Relaxed structures from a DFT study of HCO adsorbed on W(110)

They can include metastable forms and reference structures, such as a clean host or a free molecule. Learned potentials proposed many of the starting structures, and made any amorphous part.

A slab (CHOW64), relaxed in rev-vdW-DF2 with the first 32 atoms held:
67
Lattice="10.9878 0 0 -3.6626 10.3594 0 0 0 22.5" pbc="T T F"
W 0 0 6
W 2.747 0 6
W 5.494 0 6
W 8.241 0 6
W -0.916 2.59 6
W 1.831 2.59 6
W 4.578 2.59 6
W 7.325 2.59 6
W -1.831 5.18 6
W 0.916 5.18 6
W 3.663 5.18 6
W 6.41 5.18 6
W -2.747 7.769 6
W 0 7.769 6
W 2.747 7.769 6
W 5.494 7.769 6
W 0.916 1.295 8.243
W 3.663 1.295 8.243
W 6.41 1.295 8.243
W 9.156 1.295 8.243
W 0 3.885 8.243
W 2.747 3.885 8.243
W 5.494 3.885 8.243
W 8.241 3.885 8.243
W -0.916 6.475 8.243
W 1.831 6.475 8.243
W 4.578 6.475 8.243
W 7.325 6.475 8.243
W -1.831 9.064 8.243
W 0.916 9.064 8.243
W 3.663 9.064 8.243
W 6.41 9.064 8.243
W 2.738 0.002 10.491
W 8.23 0.002 10.497
W 10.976 0.008 10.488
W 1.83 2.591 10.484
W 4.592 2.579 10.511
W 7.321 2.588 10.509
W 10.062 2.602 10.495
W -1.818 5.214 10.45
W 0.922 5.18 10.486
W 3.677 5.173 10.488
W 6.42 5.175 10.504
W -2.749 7.778 10.489
W 0.004 7.776 10.491
W 2.751 7.761 10.488
W 5.494 7.768 10.489
W 1.829 10.341 10.472
W 3.611 1.266 12.638
W 0.018 3.887 12.648
W -0.918 6.484 12.64
W 0.919 9.065 12.645
W 6.39 1.223 12.735
W 0.871 1.302 12.654
W 9.105 1.283 12.695
W 2.772 3.864 12.65
W 5.469 3.886 12.725
W 8.32 3.966 12.685
W 1.84 6.466 12.652
W 4.596 6.454 12.656
W 7.331 6.491 12.658
W 3.657 9.048 12.659
W -1.84 9.061 12.659
W 6.395 9.08 12.652
C 7.781 2.534 14.163
O 6.316 2.61 14.248
H 8.173 2.26 15.156

A slab (CHOW64), relaxed in rev-vdW-DF2 with the first 32 atoms held:
67
Lattice="10.9878 0 0 -3.6626 10.3594 0 0 0 22.5" pbc="T T F"
W 0 0 6
W 2.747 0 6
W 5.494 0 6
W 8.241 0 6
W -0.916 2.59 6
W 1.831 2.59 6
W 4.578 2.59 6
W 7.325 2.59 6
W -1.831 5.18 6
W 0.916 5.18 6
W 3.663 5.18 6
W 6.41 5.18 6
W -2.747 7.769 6
W 0 7.769 6
W 2.747 7.769 6
W 5.494 7.769 6
W 0.916 1.295 8.243
W 3.663 1.295 8.243
W 6.41 1.295 8.243
W 9.156 1.295 8.243
W 0 3.885 8.243
W 2.747 3.885 8.243
W 5.494 3.885 8.243
W 8.241 3.885 8.243
W -0.916 6.475 8.243
W 1.831 6.475 8.243
W 4.578 6.475 8.243
W 7.325 6.475 8.243
W -1.831 9.064 8.243
W 0.916 9.064 8.243
W 3.663 9.064 8.243
W 6.41 9.064 8.243
W 0.007 0 10.486
W 8.254 0.034 10.45
W -0.911 2.596 10.491
W 1.836 2.581 10.488
W 4.578 2.588 10.489
W 7.323 2.598 10.489
W 0.913 5.161 10.472
W 3.652 5.182 10.497
W 6.398 5.188 10.488
W 9.148 5.181 10.491
W -2.748 7.771 10.484
W 0.014 7.758 10.511
W 2.743 7.767 10.509
W 5.484 7.781 10.495
W -0.901 10.352 10.487
W 1.842 10.355 10.504
W 9.155 1.305 12.641
W 0.004 3.885 12.645
W -0.968 6.446 12.638
W 6.428 9.066 12.648
W 0.925 1.287 12.652
W 3.68 1.274 12.656
W 6.415 1.311 12.658
W 2.742 3.868 12.659
W 5.479 3.901 12.652
W 8.232 3.881 12.659
W 1.812 6.402 12.735
W 4.527 6.463 12.695
W 7.281 6.482 12.654
W -1.806 9.044 12.651
W 0.891 9.066 12.724
W 3.742 9.146 12.685
C 3.203 7.713 14.162
O 1.737 7.79 14.246
H 3.595 7.442 15.154

A slab (CHOW64), relaxed in rev-vdW-DF2 with the first 32 atoms held:
67
Lattice="10.9878 0 0 -3.6626 10.3594 0 0 0 22.5" pbc="T T F"
W 0 0 6
W 2.747 0 6
W 5.494 0 6
W 8.241 0 6
W -0.916 2.59 6
W 1.831 2.59 6
W 4.578 2.59 6
W 7.325 2.59 6
W -1.831 5.18 6
W 0.916 5.18 6
W 3.663 5.18 6
W 6.41 5.18 6
W -2.747 7.769 6
W 0 7.769 6
W 2.747 7.769 6
W 5.494 7.769 6
W 0.916 1.295 8.243
W 3.663 1.295 8.243
W 6.41 1.295 8.243
W 9.156 1.295 8.243
W 0 3.885 8.243
W 2.747 3.885 8.243
W 5.494 3.885 8.243
W 8.241 3.885 8.243
W -0.916 6.475 8.243
W 1.831 6.475 8.243
W 4.578 6.475 8.243
W 7.325 6.475 8.243
W -1.831 9.064 8.243
W 0.916 9.064 8.243
W 3.663 9.064 8.243
W 6.41 9.064 8.243
W 2.742 0.001 10.489
W 5.482 0.001 10.485
W 8.234 0.001 10.503
W 10.979 0.006 10.493
W 1.833 2.584 10.483
W 4.582 2.584 10.492
W 7.328 2.583 10.508
W 10.063 2.603 10.507
W -1.823 5.205 10.453
W 0.92 5.174 10.495
W 3.666 5.176 10.487
W 6.417 5.179 10.489
W -2.748 7.776 10.483
W 0.003 7.774 10.493
W 2.748 7.767 10.494
W 5.499 7.767 10.477
W 0.035 3.893 12.644
W -0.931 6.465 12.636
W 3.662 9.011 12.627
W 9.18 1.235 12.727
W 0.917 1.295 12.656
W 3.675 1.294 12.658
W 6.372 1.312 12.706
W 2.754 3.88 12.657
W 5.479 3.896 12.668
W 8.224 3.912 12.706
W 1.818 6.471 12.66
W 4.58 6.46 12.655
W 7.316 6.472 12.655
W 6.405 9.038 12.655
W -1.835 9.065 12.654
W 0.914 9.067 12.652
O 7.759 1.429 14.345
C 8.396 2.661 14.367
H 8.907 2.813 15.332
